Relaxed structures from a DFT study of an adlayer of atomic F on Al/Co-terminated CoAl(110)

They can include metastable forms and reference structures, such as a clean host or a free molecule. Learned potentials proposed many of the starting structures, and made any amorphous part.

A slab (Al32Co32F), relaxed in rev-vdW-DF2 with the first 32 atoms held:
65
Lattice="9.8332 0 0 -3.2777 9.2708 0 0 0 22.5" pbc="T T F"
Al 0 0 6
Co 2.458 0 6
Al 4.917 0 6
Co 7.375 0 6
Co -0.819 2.318 6
Al 1.639 2.318 6
Co 4.097 2.318 6
Al 6.555 2.318 6
Al -1.639 4.635 6
Co 0.819 4.635 6
Al 3.278 4.635 6
Co 5.736 4.635 6
Co -2.458 6.953 6
Al 0 6.953 6
Co 2.458 6.953 6
Al 4.917 6.953 6
Co 0.819 1.159 8.007
Al 3.278 1.159 8.007
Co 5.736 1.159 8.007
Al 8.194 1.159 8.007
Al 0 3.477 8.007
Co 2.458 3.477 8.007
Al 4.917 3.477 8.007
Co 7.375 3.477 8.007
Co -0.819 5.794 8.007
Al 1.639 5.794 8.007
Co 4.097 5.794 8.007
Al 6.555 5.794 8.007
Al -1.639 8.112 8.007
Co 0.819 8.112 8.007
Al 3.278 8.112 8.007
Co 5.736 8.112 8.007
Al 4.919 0.005 10.015
Co 7.372 0.002 10.002
Al 9.831 0.001 10.02
Co -0.818 2.317 10.003
Al 1.637 2.319 10.019
Co 4.096 2.322 9.996
Al 6.559 2.323 10.011
Co 0.816 4.638 10.003
Al 3.275 4.635 10.003
Co 5.739 4.633 9.99
Al 8.191 4.63 10.011
Al -0.004 6.949 10.015
Co 2.452 6.957 10.044
Al 4.916 6.956 10.003
Co 7.37 6.953 9.996
Co -0.812 9.265 10.013
Co 0.805 1.169 11.942
Co 5.741 1.178 11.92
Co 2.452 3.503 11.94
Co 7.375 3.477 11.942
Co -0.836 5.783 11.92
Co 4.128 5.772 11.897
Co 5.709 8.109 11.94
Co 0.716 8.185 11.925
Al 3.258 1.207 12.136
Al 4.92 3.479 12.146
Al 6.554 5.79 12.146
Al -1.691 8.115 12.136
Al 8.19 1.162 12.155
Al -0.004 3.48 12.155
Al 1.643 5.797 12.164
Al 3.277 8.108 12.164
F 1.961 7.304 13.43

A slab (Al32Co32F), relaxed in rev-vdW-DF2 with the first 32 atoms held:
65
Lattice="9.8332 0 0 -3.2777 9.2708 0 0 0 22.5" pbc="T T F"
Al 0 0 6
Co 2.458 0 6
Al 4.917 0 6
Co 7.375 0 6
Co -0.819 2.318 6
Al 1.639 2.318 6
Co 4.097 2.318 6
Al 6.555 2.318 6
Al -1.639 4.635 6
Co 0.819 4.635 6
Al 3.278 4.635 6
Co 5.736 4.635 6
Co -2.458 6.953 6
Al 0 6.953 6
Co 2.458 6.953 6
Al 4.917 6.953 6
Co 0.819 1.159 8.007
Al 3.278 1.159 8.007
Co 5.736 1.159 8.007
Al 8.194 1.159 8.007
Al 0 3.477 8.007
Co 2.458 3.477 8.007
Al 4.917 3.477 8.007
Co 7.375 3.477 8.007
Co -0.819 5.794 8.007
Al 1.639 5.794 8.007
Co 4.097 5.794 8.007
Al 6.555 5.794 8.007
Al -1.639 8.112 8.007
Co 0.819 8.112 8.007
Al 3.278 8.112 8.007
Co 5.736 8.112 8.007
Co 2.462 0.017 10.029
Co 7.377 0.001 9.999
Al 9.831 0.002 10.037
Al 1.638 2.318 9.998
Co 4.082 2.308 10.028
Al 6.553 2.321 9.995
Co 9.013 2.313 10.002
Co 0.824 4.637 10.002
Al 3.275 4.637 10.037
Co 5.73 4.64 9.993
Al 8.187 4.641 10.02
Al -0.004 6.955 9.995
Co 2.458 6.951 9.999
Al 4.912 6.956 10.006
Co 7.368 6.957 9.993
Al 1.649 9.264 10.021
Co 5.771 1.201 11.926
Co 0.778 1.254 11.944
Co 2.354 3.483 11.944
Co 7.332 3.462 11.933
Co -0.819 5.841 11.933
Co 4.114 5.833 11.946
Co 0.791 8.064 11.926
Co 5.705 8.083 11.946
Al 8.2 1.15 12.15
Al -0.099 3.547 12.106
Al 4.893 3.506 12.104
Al 6.568 5.786 12.138
Al -1.675 8.125 12.105
Al 3.244 8.136 12.143
Al 3.403 1.07 12.182
Al 1.65 5.792 12.15
F 2.386 1.79 13.47

A slab (Al32Co32F), relaxed in rev-vdW-DF2 with the first 32 atoms held:
65
Lattice="9.8332 0 0 -3.2777 9.2708 0 0 0 22.5" pbc="T T F"
Al 0 0 6
Co 2.458 0 6
Al 4.917 0 6
Co 7.375 0 6
Co -0.819 2.318 6
Al 1.639 2.318 6
Co 4.097 2.318 6
Al 6.555 2.318 6
Al -1.639 4.635 6
Co 0.819 4.635 6
Al 3.278 4.635 6
Co 5.736 4.635 6
Co -2.458 6.953 6
Al 0 6.953 6
Co 2.458 6.953 6
Al 4.917 6.953 6
Co 0.819 1.159 8.007
Al 3.278 1.159 8.007
Co 5.736 1.159 8.007
Al 8.194 1.159 8.007
Al 0 3.477 8.007
Co 2.458 3.477 8.007
Al 4.917 3.477 8.007
Co 7.375 3.477 8.007
Co -0.819 5.794 8.007
Al 1.639 5.794 8.007
Co 4.097 5.794 8.007
Al 6.555 5.794 8.007
Al -1.639 8.112 8.007
Co 0.819 8.112 8.007
Al 3.278 8.112 8.007
Co 5.736 8.112 8.007
Co 2.458 0.003 9.992
Al 4.911 0 10.007
Al 9.828 0.001 9.997
Co -0.819 2.333 10.037
Al 1.642 2.318 10.017
Co 4.096 2.319 10
Al 6.555 2.32 10.037
Al -1.639 4.638 10.014
Co 0.806 4.631 10.023
Al 3.274 4.637 10.009
Co 5.744 4.624 10.011
Co -2.461 6.96 9.991
Al 0.006 6.967 10.007
Co 2.457 6.953 9.997
Al 4.913 6.952 10.017
Co 4.087 9.268 9.988
Co 0.8 1.135 11.913
Co 5.708 1.128 11.938
Co 2.466 3.498 11.938
Co 4.077 5.787 11.935
Co -0.839 5.857 11.893
Co 0.823 8.133 11.942
Co 5.733 8.135 11.932
Co 7.334 3.57 11.967
Al 8.166 1.138 12.082
Al 3.251 1.17 12.143
Al 4.909 3.47 12.142
Al 1.628 5.812 12.138
Al 6.513 5.852 12.113
Al -1.638 8.132 12.146
Al 3.277 8.098 12.144
Al 0.065 3.438 12.227
F -1.119 3.483 13.572

A slab (Al32Co32F), relaxed in rev-vdW-DF2 with the first 32 atoms held:
65
Lattice="9.8332 0 0 -3.2777 9.2708 0 0 0 22.5" pbc="T T F"
Al 0 0 6
Co 2.458 0 6
Al 4.917 0 6
Co 7.375 0 6
Co -0.819 2.318 6
Al 1.639 2.318 6
Co 4.097 2.318 6
Al 6.555 2.318 6
Al -1.639 4.635 6
Co 0.819 4.635 6
Al 3.278 4.635 6
Co 5.736 4.635 6
Co -2.458 6.953 6
Al 0 6.953 6
Co 2.458 6.953 6
Al 4.917 6.953 6
Co 0.819 1.159 8.007
Al 3.278 1.159 8.007
Co 5.736 1.159 8.007
Al 8.194 1.159 8.007
Al 0 3.477 8.007
Co 2.458 3.477 8.007
Al 4.917 3.477 8.007
Co 7.375 3.477 8.007
Co -0.819 5.794 8.007
Al 1.639 5.794 8.007
Co 4.097 5.794 8.007
Al 6.555 5.794 8.007
Al -1.639 8.112 8.007
Co 0.819 8.112 8.007
Al 3.278 8.112 8.007
Co 5.736 8.112 8.007
Co 2.457 0 10
Al 4.914 0.005 10.008
Co 7.374 0.001 9.998
Al 9.83 0.003 10.008
Co -0.82 2.332 10.023
Al 1.64 2.314 10.018
Co 4.095 2.318 9.993
Al 6.544 2.308 10.008
Co 0.805 4.63 10.036
Al 3.275 4.64 9.997
Co 5.729 4.636 9.992
Al 8.192 4.635 10.014
Co -2.445 6.949 10.011
Al -0.002 6.953 10.037
Co 2.458 6.964 9.988
Al 4.916 6.957 10.018
Co 0.799 1.143 11.939
Co 5.716 1.148 11.943
Co 2.474 3.505 11.913
Co 7.309 3.477 11.896
Co 4.074 5.789 11.933
Co 0.838 8.148 11.939
Co 5.736 8.135 11.936
Co -0.922 5.8 11.967
Al 3.255 1.181 12.144
Al 8.171 1.164 12.136
Al 4.899 3.469 12.146
Al 1.648 5.829 12.08
Al 6.486 5.817 12.113
Al -1.634 8.12 12.142
Al 3.291 8.116 12.144
Al 0.061 3.426 12.223
F -0.397 4.522 13.565

A slab (Al32Co32F), relaxed in rev-vdW-DF2 with the first 32 atoms held:
65
Lattice="9.8332 0 0 -3.2777 9.2708 0 0 0 22.5" pbc="T T F"
Al 0 0 6
Co 2.458 0 6
Al 4.917 0 6
Co 7.375 0 6
Co -0.819 2.318 6
Al 1.639 2.318 6
Co 4.097 2.318 6
Al 6.555 2.318 6
Al -1.639 4.635 6
Co 0.819 4.635 6
Al 3.278 4.635 6
Co 5.736 4.635 6
Co -2.458 6.953 6
Al 0 6.953 6
Co 2.458 6.953 6
Al 4.917 6.953 6
Co 0.819 1.159 8.007
Al 3.278 1.159 8.007
Co 5.736 1.159 8.007
Al 8.194 1.159 8.007
Al 0 3.477 8.007
Co 2.458 3.477 8.007
Al 4.917 3.477 8.007
Co 7.375 3.477 8.007
Co -0.819 5.794 8.007
Al 1.639 5.794 8.007
Co 4.097 5.794 8.007
Al 6.555 5.794 8.007
Al -1.639 8.112 8.007
Co 0.819 8.112 8.007
Al 3.278 8.112 8.007
Co 5.736 8.112 8.007
Al 4.918 0 10.037
Co 7.361 0.004 10.011
Co -0.814 2.318 9.992
Al 1.64 2.314 9.997
Co 4.11 2.324 10.036
Al 6.557 2.319 10.014
Al -1.629 4.646 10.008
Co 0.821 4.636 9.993
Al 3.277 4.639 10.018
Co 5.736 4.622 10.023
Al 0.002 6.948 10.008
Co -2.458 6.952 9.997
Co 2.459 6.953 10
Al 4.918 6.951 10.009
Co -0.82 9.261 9.988
Al 6.555 9.267 10.017
Co 0.84 1.163 11.933
Co 2.442 3.45 11.913
Co 7.438 3.478 11.896
Co -0.801 5.806 11.943
Co 4.116 5.81 11.939
Co 0.799 8.076 11.939
Co 5.735 8.091 11.936
Co 5.836 1.152 11.966
Al 3.265 1.124 12.08
Al 8.262 1.138 12.113
Al 0.017 3.484 12.147
Al 1.659 5.773 12.144
Al 6.576 5.79 12.137
Al -1.653 8.107 12.144
Al 3.273 8.103 12.142
Al 4.857 3.526 12.224
F 5.296 2.419 13.567

A slab (Al32Co32F4), relaxed in rev-vdW-DF2 with the first 32 atoms held:
68
Lattice="9.8332 0 0 -3.2777 9.2708 0 0 0 22.5" pbc="T T F"
Al 0 0 6
Co 2.458 0 6
Al 4.917 0 6
Co 7.375 0 6
Co -0.819 2.318 6
Al 1.639 2.318 6
Co 4.097 2.318 6
Al 6.555 2.318 6
Al -1.639 4.635 6
Co 0.819 4.635 6
Al 3.278 4.635 6
Co 5.736 4.635 6
Co -2.458 6.953 6
Al 0 6.953 6
Co 2.458 6.953 6
Al 4.917 6.953 6
Co 0.819 1.159 8.007
Al 3.278 1.159 8.007
Co 5.736 1.159 8.007
Al 8.194 1.159 8.007
Al 0 3.477 8.007
Co 2.458 3.477 8.007
Al 4.917 3.477 8.007
Co 7.375 3.477 8.007
Co -0.819 5.794 8.007
Al 1.639 5.794 8.007
Co 4.097 5.794 8.007
Al 6.555 5.794 8.007
Al -1.639 8.112 8.007
Co 0.819 8.112 8.007
Al 3.278 8.112 8.007
Co 5.736 8.112 8.007
Al 0 0 10.004
Co 2.453 0 10.011
Al 4.917 0 10.021
Co 7.381 -0.001 10.011
Co -0.798 2.316 10.047
Al 1.641 2.316 9.997
Co 4.095 2.322 10.011
Al 6.554 2.315 9.978
Al -1.639 4.635 9.971
Co 0.828 4.616 10.049
Al 3.278 4.635 10.001
Co 5.728 4.655 10.048
Co 2.46 6.948 10.011
Al 0.002 6.955 9.978
Al 4.915 6.955 9.997
Co 7.353 6.954 10.048
Co 7.375 3.475 11.844
Co -0.819 5.796 11.844
Co 0.944 1.085 11.891
Co 5.767 1.201 11.935
Co 2.573 3.388 11.888
Co 3.984 5.883 11.888
Co 0.789 8.069 11.934
Co 5.613 8.188 11.891
Al 3.355 1.106 12.147
Al 3.201 8.165 12.146
Al 8.197 1.203 12.168
Al 4.96 3.493 12.171
Al 1.596 5.777 12.173
Al -1.641 8.068 12.169
Al -0.045 3.51 12.267
Al 6.602 5.761 12.266
F -0.181 1.991 13.429
F 1.352 4.17 13.426
F 5.209 5.107 13.426
F 6.745 7.283 13.427

A slab (Al32Co32F4), relaxed in rev-vdW-DF2 with the first 32 atoms held:
68
Lattice="9.8332 0 0 -3.2777 9.2708 0 0 0 22.5" pbc="T T F"
Al 0 0 6
Co 2.458 0 6
Al 4.917 0 6
Co 7.375 0 6
Co -0.819 2.318 6
Al 1.639 2.318 6
Co 4.097 2.318 6
Al 6.555 2.318 6
Al -1.639 4.635 6
Co 0.819 4.635 6
Al 3.278 4.635 6
Co 5.736 4.635 6
Co -2.458 6.953 6
Al 0 6.953 6
Co 2.458 6.953 6
Al 4.917 6.953 6
Co 0.819 1.159 8.007
Al 3.278 1.159 8.007
Co 5.736 1.159 8.007
Al 8.194 1.159 8.007
Al 0 3.477 8.007
Co 2.458 3.477 8.007
Al 4.917 3.477 8.007
Co 7.375 3.477 8.007
Co -0.819 5.794 8.007
Al 1.639 5.794 8.007
Co 4.097 5.794 8.007
Al 6.555 5.794 8.007
Al -1.639 8.112 8.007
Co 0.819 8.112 8.007
Al 3.278 8.112 8.007
Co 5.736 8.112 8.007
Al 4.91 0.005 9.986
Al 9.831 0.001 10.003
Co -0.816 2.316 9.992
Al 1.637 2.319 10.003
Al 6.548 2.323 9.985
Co 0.823 4.633 9.993
Al 3.276 4.636 10.003
Al 8.187 4.641 9.985
Al -0.007 6.958 9.984
Co 2.462 6.951 9.993
Al 4.915 6.955 10.003
Co 4.101 9.269 9.993
Co 2.443 0.012 10.066
Co 4.081 2.328 10.067
Co 5.721 4.647 10.066
Co 7.359 6.965 10.067
Co 5.714 1.177 11.886
Co 0.683 1.255 11.889
Co 7.352 3.494 11.885
Co 2.321 3.573 11.889
Co -0.842 5.812 11.885
Co 3.961 5.892 11.889
Co 0.795 8.128 11.884
Co 5.598 8.209 11.89
Al 8.115 1.216 12.13
Al -0.079 3.533 12.129
Al 1.56 5.851 12.129
Al 3.196 8.17 12.13
Al 3.288 1.155 12.236
Al 4.926 3.474 12.235
Al 6.565 5.791 12.235
Al -1.63 8.109 12.233
F 1.863 0.426 13.416
F 3.501 2.742 13.416
F 5.142 5.062 13.417
F 6.783 7.38 13.417

A slab (Al32Co32F4), relaxed in rev-vdW-DF2 with the first 32 atoms held:
68
Lattice="9.8332 0 0 -3.2777 9.2708 0 0 0 22.5" pbc="T T F"
Al 0 0 6
Co 2.458 0 6
Al 4.917 0 6
Co 7.375 0 6
Co -0.819 2.318 6
Al 1.639 2.318 6
Co 4.097 2.318 6
Al 6.555 2.318 6
Al -1.639 4.635 6
Co 0.819 4.635 6
Al 3.278 4.635 6
Co 5.736 4.635 6
Co -2.458 6.953 6
Al 0 6.953 6
Co 2.458 6.953 6
Al 4.917 6.953 6
Co 0.819 1.159 8.007
Al 3.278 1.159 8.007
Co 5.736 1.159 8.007
Al 8.194 1.159 8.007
Al 0 3.477 8.007
Co 2.458 3.477 8.007
Al 4.917 3.477 8.007
Co 7.375 3.477 8.007
Co -0.819 5.794 8.007
Al 1.639 5.794 8.007
Co 4.097 5.794 8.007
Al 6.555 5.794 8.007
Al -1.639 8.112 8.007
Co 0.819 8.112 8.007
Al 3.278 8.112 8.007
Co 5.736 8.112 8.007
Co 2.445 0.01 10.012
Al 4.909 0.006 10.003
Co -0.81 2.311 10.036
Al 1.639 2.321 9.997
Al 6.553 2.316 9.974
Al -1.638 4.638 9.975
Co 0.827 4.627 10.003
Al 3.277 4.64 9.998
Al -0.008 6.958 10.002
Co 2.45 6.959 10.006
Al 4.911 6.952 9.999
Co 4.107 9.266 10.002
Al 6.552 9.269 9.997
Co 4.096 2.335 10.057
Co 5.716 4.65 10.062
Co 7.358 6.948 10.055
Co 7.351 3.492 11.843
Co 0.919 1.087 11.89
Co 5.762 1.179 11.896
Co 2.344 3.565 11.885
Co -0.831 5.764 11.896
Co 3.95 5.896 11.882
Co 0.775 8.143 11.936
Co 5.615 8.188 11.887
Al 1.558 5.851 12.145
Al 3.197 8.168 12.145
Al 3.318 1.175 12.162
Al 8.179 1.205 12.174
Al -0.052 3.476 12.176
Al -1.64 8.069 12.157
Al 4.95 3.477 12.256
Al 6.566 5.76 12.256
F -0.306 1.958 13.439
F 3.595 2.837 13.427
F 5.116 5.06 13.408
F 6.702 7.24 13.43

A slab (Al32Co32F6), relaxed in rev-vdW-DF2 with the first 32 atoms held:
70
Lattice="9.8332 0 0 -3.2777 9.2708 0 0 0 22.5" pbc="T T F"
Al 0 0 6
Co 2.458 0 6
Al 4.917 0 6
Co 7.375 0 6
Co -0.819 2.318 6
Al 1.639 2.318 6
Co 4.097 2.318 6
Al 6.555 2.318 6
Al -1.639 4.635 6
Co 0.819 4.635 6
Al 3.278 4.635 6
Co 5.736 4.635 6
Co -2.458 6.953 6
Al 0 6.953 6
Co 2.458 6.953 6
Al 4.917 6.953 6
Co 0.819 1.159 8.007
Al 3.278 1.159 8.007
Co 5.736 1.159 8.007
Al 8.194 1.159 8.007
Al 0 3.477 8.007
Co 2.458 3.477 8.007
Al 4.917 3.477 8.007
Co 7.375 3.477 8.007
Co -0.819 5.794 8.007
Al 1.639 5.794 8.007
Co 4.097 5.794 8.007
Al 6.555 5.794 8.007
Al -1.639 8.112 8.007
Co 0.819 8.112 8.007
Al 3.278 8.112 8.007
Co 5.736 8.112 8.007
Al 1.642 2.313 9.987
Co 4.104 2.324 10.042
Al 6.56 2.315 9.985
Al -1.633 4.63 9.981
Al 3.272 4.639 9.975
Co 5.732 4.627 10.042
Al 0.008 6.948 9.973
Co 2.468 6.949 10.05
Co -2.456 6.95 9.994
Al 4.922 6.952 9.987
Al -3.268 9.264 10.009
Co -0.816 9.269 9.994
Al 1.646 9.267 9.981
Co -0.804 2.306 10.069
Co 0.827 4.628 10.05
Co 4.113 9.26 10.069
Co 2.589 3.398 11.841
Co 4.215 5.697 11.841
Co 1.015 1.048 11.893
Co 5.886 1.058 11.863
Co 7.521 3.369 11.862
Co -0.776 5.772 11.868
Co 5.906 7.964 11.893
Co 0.855 8.078 11.868
Al 3.394 1.102 12.141
Al 6.649 5.703 12.143
Al -1.534 8.038 12.139
Al 8.303 1.082 12.241
Al 4.989 3.426 12.239
Al 0.06 3.453 12.227
Al 1.647 5.789 12.216
Al 3.321 8.064 12.226
F -0.161 1.862 13.434
F 4.766 1.942 13.429
F 6.316 4.136 13.429
F 1.422 4.216 13.417
F 3.055 6.527 13.418
F 4.749 8.805 13.434

A slab (Al32Co32F6), relaxed in rev-vdW-DF2 with the first 32 atoms held:
70
Lattice="9.8332 0 0 -3.2777 9.2708 0 0 0 22.5" pbc="T T F"
Al 0 0 6
Co 2.458 0 6
Al 4.917 0 6
Co 7.375 0 6
Co -0.819 2.318 6
Al 1.639 2.318 6
Co 4.097 2.318 6
Al 6.555 2.318 6
Al -1.639 4.635 6
Co 0.819 4.635 6
Al 3.278 4.635 6
Co 5.736 4.635 6
Co -2.458 6.953 6
Al 0 6.953 6
Co 2.458 6.953 6
Al 4.917 6.953 6
Co 0.819 1.159 8.007
Al 3.278 1.159 8.007
Co 5.736 1.159 8.007
Al 8.194 1.159 8.007
Al 0 3.477 8.007
Co 2.458 3.477 8.007
Al 4.917 3.477 8.007
Co 7.375 3.477 8.007
Co -0.819 5.794 8.007
Al 1.639 5.794 8.007
Co 4.097 5.794 8.007
Al 6.555 5.794 8.007
Al -1.639 8.112 8.007
Co 0.819 8.112 8.007
Al 3.278 8.112 8.007
Co 5.736 8.112 8.007
Al 1.639 2.318 9.976
Al 6.556 2.318 9.976
Al -1.637 4.632 9.975
Co 0.82 4.623 10.041
Al 3.28 4.632 9.975
Co 5.737 4.623 10.041
Al 0.014 6.948 9.99
Co 2.458 6.948 9.997
Al 4.93 6.948 9.99
Co 7.375 6.948 9.997
Al -3.267 9.264 10.002
Co -0.789 9.268 10.049
Al 1.65 9.264 10.002
Co 4.127 9.268 10.049
Co -0.817 2.314 10.062
Co 4.099 2.314 10.062
Co 1 1.069 11.844
Co 5.917 1.07 11.843
Co 2.576 3.39 11.857
Co 7.493 3.39 11.857
Co -0.813 5.775 11.863
Co 4.104 5.775 11.863
Co 0.988 7.992 11.929
Co 5.904 7.991 11.928
Al 1.677 5.725 12.136
Al 6.593 5.725 12.136
Al -1.534 8.051 12.115
Al 3.383 8.052 12.117
Al 0.03 3.457 12.223
Al 4.947 3.457 12.223
Al 3.387 1.119 12.272
Al 8.303 1.119 12.271
F -0.12 1.91 13.408
F 4.799 1.913 13.408
F 1.328 4.176 13.421
F 6.246 4.178 13.421
F 0.017 8.983 13.483
F 4.928 8.981 13.481

A slab (Al32Co32F6), relaxed in rev-vdW-DF2 with the first 32 atoms held:
70
Lattice="9.8332 0 0 -3.2777 9.2708 0 0 0 22.5" pbc="T T F"
Al 0 0 6
Co 2.458 0 6
Al 4.917 0 6
Co 7.375 0 6
Co -0.819 2.318 6
Al 1.639 2.318 6
Co 4.097 2.318 6
Al 6.555 2.318 6
Al -1.639 4.635 6
Co 0.819 4.635 6
Al 3.278 4.635 6
Co 5.736 4.635 6
Co -2.458 6.953 6
Al 0 6.953 6
Co 2.458 6.953 6
Al 4.917 6.953 6
Co 0.819 1.159 8.007
Al 3.278 1.159 8.007
Co 5.736 1.159 8.007
Al 8.194 1.159 8.007
Al 0 3.477 8.007
Co 2.458 3.477 8.007
Al 4.917 3.477 8.007
Co 7.375 3.477 8.007
Co -0.819 5.794 8.007
Al 1.639 5.794 8.007
Co 4.097 5.794 8.007
Al 6.555 5.794 8.007
Al -1.639 8.112 8.007
Co 0.819 8.112 8.007
Al 3.278 8.112 8.007
Co 5.736 8.112 8.007
Al 4.917 0.003 9.983
Al 9.825 0.004 9.995
Al 1.631 2.324 10.001
Co 4.091 2.311 10.043
Al 6.546 2.323 9.987
Co 8.996 2.329 10.001
Co 0.83 4.644 10.043
Al 3.274 4.635 9.981
Co 5.731 4.642 9.979
Al 8.189 4.643 9.986
Co -2.454 6.958 10.044
Al -0.002 6.952 9.982
Al 4.914 6.955 9.976
Co 4.089 9.262 10.044
Co 2.437 0.016 10.077
Co 2.448 6.96 10.061
Co 0.671 8.217 11.839
Co 0.602 1.3 11.89
Co 5.585 1.252 11.868
Co 7.312 3.527 11.9
Co 2.346 3.567 11.878
Co 4.085 5.807 11.864
Co -0.942 5.898 11.866
Co 5.598 8.189 11.864
Al 8.06 1.22 12.145
Al 4.872 3.536 12.112
Al -0.098 3.572 12.137
Al 6.495 5.83 12.134
Al 1.619 5.831 12.234
Al 3.227 8.128 12.229
Al 3.183 1.211 12.283
Al -1.726 8.171 12.257
F 6.652 0.326 13.43
F 1.753 0.445 13.415
F 0.287 5.228 13.433
F 1.868 7.38 13.401
F 6.8 7.529 13.447
F 3.253 2.607 13.488

A slab (Al32Co32F6), relaxed in rev-vdW-DF2 with the first 32 atoms held:
70
Lattice="9.8332 0 0 -3.2777 9.2708 0 0 0 22.5" pbc="T T F"
Al 0 0 6
Co 2.458 0 6
Al 4.917 0 6
Co 7.375 0 6
Co -0.819 2.318 6
Al 1.639 2.318 6
Co 4.097 2.318 6
Al 6.555 2.318 6
Al -1.639 4.635 6
Co 0.819 4.635 6
Al 3.278 4.635 6
Co 5.736 4.635 6
Co -2.458 6.953 6
Al 0 6.953 6
Co 2.458 6.953 6
Al 4.917 6.953 6
Co 0.819 1.159 8.007
Al 3.278 1.159 8.007
Co 5.736 1.159 8.007
Al 8.194 1.159 8.007
Al 0 3.477 8.007
Co 2.458 3.477 8.007
Al 4.917 3.477 8.007
Co 7.375 3.477 8.007
Co -0.819 5.794 8.007
Al 1.639 5.794 8.007
Co 4.097 5.794 8.007
Al 6.555 5.794 8.007
Al -1.639 8.112 8.007
Co 0.819 8.112 8.007
Al 3.278 8.112 8.007
Co 5.736 8.112 8.007
Co 2.44 0.011 10.017
Al 4.905 0.005 9.99
Al 9.82 0.004 10.018
Co -0.804 2.327 10.035
Al 1.635 2.316 9.986
Co 4.104 2.328 10.034
Al 6.556 2.319 9.963
Al -1.639 4.637 9.982
Al 3.29 4.643 9.954
Al -0.007 6.955 9.997
Al 4.912 6.958 9.994
Co 4.098 9.262 9.991
Co 0.823 4.627 10.078
Co 5.728 4.647 10.053
Co 7.354 6.948 10.054
Co 2.437 6.958 10.051
Co 7.361 3.468 11.845
Co 2.397 3.592 11.801
Co 3.956 5.862 11.836
Co 0.872 1.165 11.924
Co 5.739 1.179 11.864
Co -0.956 5.878 11.865
Co 0.651 8.233 11.911
Co 5.561 8.188 11.925
Al 3.287 1.237 12.147
Al 8.132 1.192 12.088
Al -1.741 8.153 12.131
Al 3.168 8.157 12.143
Al 4.952 3.462 12.229
Al 1.562 5.848 12.242
Al -0.079 3.527 12.305
Al 6.51 5.772 12.26
F 3.562 2.785 13.399
F 5.093 4.993 13.399
F 1.781 7.32 13.442
F 0.26 5.1 13.451
F 6.544 7.203 13.462
F 0.254 2.307 13.579

A slab (Al32Co32F8), relaxed in rev-vdW-DF2 with the first 32 atoms held:
72
Lattice="9.8332 0 0 -3.2777 9.2708 0 0 0 22.5" pbc="T T F"
Al 0 0 6
Co 2.458 0 6
Al 4.917 0 6
Co 7.375 0 6
Co -0.819 2.318 6
Al 1.639 2.318 6
Co 4.097 2.318 6
Al 6.555 2.318 6
Al -1.639 4.635 6
Co 0.819 4.635 6
Al 3.278 4.635 6
Co 5.736 4.635 6
Co -2.458 6.953 6
Al 0 6.953 6
Co 2.458 6.953 6
Al 4.917 6.953 6
Co 0.819 1.159 8.007
Al 3.278 1.159 8.007
Co 5.736 1.159 8.007
Al 8.194 1.159 8.007
Al 0 3.477 8.007
Co 2.458 3.477 8.007
Al 4.917 3.477 8.007
Co 7.375 3.477 8.007
Co -0.819 5.794 8.007
Al 1.639 5.794 8.007
Co 4.097 5.794 8.007
Al 6.555 5.794 8.007
Al -1.639 8.112 8.007
Co 0.819 8.112 8.007
Al 3.278 8.112 8.007
Co 5.736 8.112 8.007
Al 0.001 -0.001 9.975
Al 4.918 -0.001 9.975
Al 1.64 2.317 9.975
Al 6.556 2.317 9.975
Al -1.638 4.635 9.975
Al 3.279 4.635 9.975
Al 0.001 6.952 9.975
Al 4.918 6.952 9.975
Co -0.813 2.313 10.05
Co 4.104 2.313 10.05
Co 0.826 4.631 10.05
Co 5.743 4.631 10.05
Co -2.452 6.949 10.05
Co 2.465 6.948 10.05
Co -0.813 9.266 10.05
Co 4.104 9.266 10.05
Co 0.987 1.041 11.837
Co 5.903 1.04 11.837
Co 2.626 3.358 11.837
Co 7.542 3.358 11.837
Co -0.652 5.676 11.837
Co 4.264 5.676 11.837
Co 0.987 7.994 11.837
Co 5.903 7.994 11.837
Al 3.389 1.08 12.225
Al 8.306 1.08 12.225
Al 0.111 3.398 12.225
Al 5.028 3.398 12.225
Al 1.75 5.716 12.225
Al 6.667 5.716 12.225
Al -1.528 8.033 12.225
Al 3.389 8.033 12.225
F -0.161 1.852 13.431
F 4.756 1.852 13.431
F 1.478 4.17 13.431
F 6.395 4.17 13.431
F -1.799 6.487 13.431
F 3.117 6.487 13.431
F -0.161 8.805 13.431
F 4.756 8.805 13.431

A slab (Al32Co32F8), relaxed in rev-vdW-DF2 with the first 32 atoms held:
72
Lattice="9.8332 0 0 -3.2777 9.2708 0 0 0 22.5" pbc="T T F"
Al 0 0 6
Co 2.458 0 6
Al 4.917 0 6
Co 7.375 0 6
Co -0.819 2.318 6
Al 1.639 2.318 6
Co 4.097 2.318 6
Al 6.555 2.318 6
Al -1.639 4.635 6
Co 0.819 4.635 6
Al 3.278 4.635 6
Co 5.736 4.635 6
Co -2.458 6.953 6
Al 0 6.953 6
Co 2.458 6.953 6
Al 4.917 6.953 6
Co 0.819 1.159 8.007
Al 3.278 1.159 8.007
Co 5.736 1.159 8.007
Al 8.194 1.159 8.007
Al 0 3.477 8.007
Co 2.458 3.477 8.007
Al 4.917 3.477 8.007
Co 7.375 3.477 8.007
Co -0.819 5.794 8.007
Al 1.639 5.794 8.007
Co 4.097 5.794 8.007
Al 6.555 5.794 8.007
Al -1.639 8.112 8.007
Co 0.819 8.112 8.007
Al 3.278 8.112 8.007
Co 5.736 8.112 8.007
Al 4.913 0.002 9.978
Co -0.808 2.297 10.003
Al 1.639 2.31 9.975
Al 6.555 2.309 9.986
Al -1.634 4.621 9.983
Co 0.827 4.646 10.027
Al 3.29 4.653 9.953
Co 7.371 6.947 10.05
Al -0.005 6.961 9.962
Co 2.464 6.957 10.047
Al 4.918 6.951 9.974
Al -3.266 9.265 10.003
Co 4.093 9.258 10.04
Co 2.47 0.012 10.095
Co 4.087 2.31 10.086
Co 5.762 4.622 10.058
Co 5.87 1.042 11.847
Co 2.622 3.449 11.783
Co -0.683 5.709 11.816
Co 4.264 5.679 11.834
Co 0.945 8.001 11.83
Co 0.819 1.206 11.91
Co 7.563 3.323 11.881
Co 5.847 7.981 11.864
Al 8.277 1.052 12.142
Al 0.099 3.474 12.132
Al 5.027 3.401 12.214
Al 6.649 5.701 12.233
Al 1.727 5.753 12.211
Al -1.62 8.05 12.182
Al 3.334 8.039 12.25
Al 3.341 1.078 12.371
F 6.379 4.127 13.433
F 1.467 4.268 13.397
F -1.853 6.405 13.411
F 3.088 6.463 13.413
F -0.26 8.56 13.394
F 2.044 1.497 13.544
F 4.721 1.849 13.455
F 4.643 8.658 13.457
